Relaxed crystal structures

Sn2OS (P4/nmm), relaxed in r2SCAN+rVV10:
{"group": "P4/nmm", "origin": 2, "cell": {"a": 3.874, "c": 11.665}, "sites": [["O", "2a", 0.75, 0.25, 0], ["Sn", "2c", 0.25, 0.25, 0.0969], ["S", "2c", 0.25, 0.25, 0.4162], ["Sn", "2c", 0.25, 0.25, 0.6381]]}

CaSnS2 (P4/nmm), relaxed in r2SCAN+rVV10:
{"group": "P4/nmm", "origin": 2, "cell": {"a": 4.054, "c": 11.551}, "sites": [["S", "2c", 0.25, 0.25, 0.123], ["Sn", "2c", 0.25, 0.25, 0.3699], ["S", "2c", 0.25, 0.25, 0.6347], ["Ca", "2c", 0.25, 0.25, 0.8761]]}

Sn3OS2 (Cmcm), relaxed in r2SCAN+rVV10:
{"group": "Cmcm", "cell": {"a": 3.922, "b": 35.311, "c": 3.951}, "sites": [["Sn", "4c", 0, 0.0411, 0.25], ["S", "4c", 0, 0.114, 0.25], ["Sn", "4c", 0, 0.2186, 0.25], ["O", "4c", 0, 0.7502, 0.25], ["Sn", "4c", 0, 0.3709, 0.25], ["S", "4c", 0, 0.4444, 0.25]]}
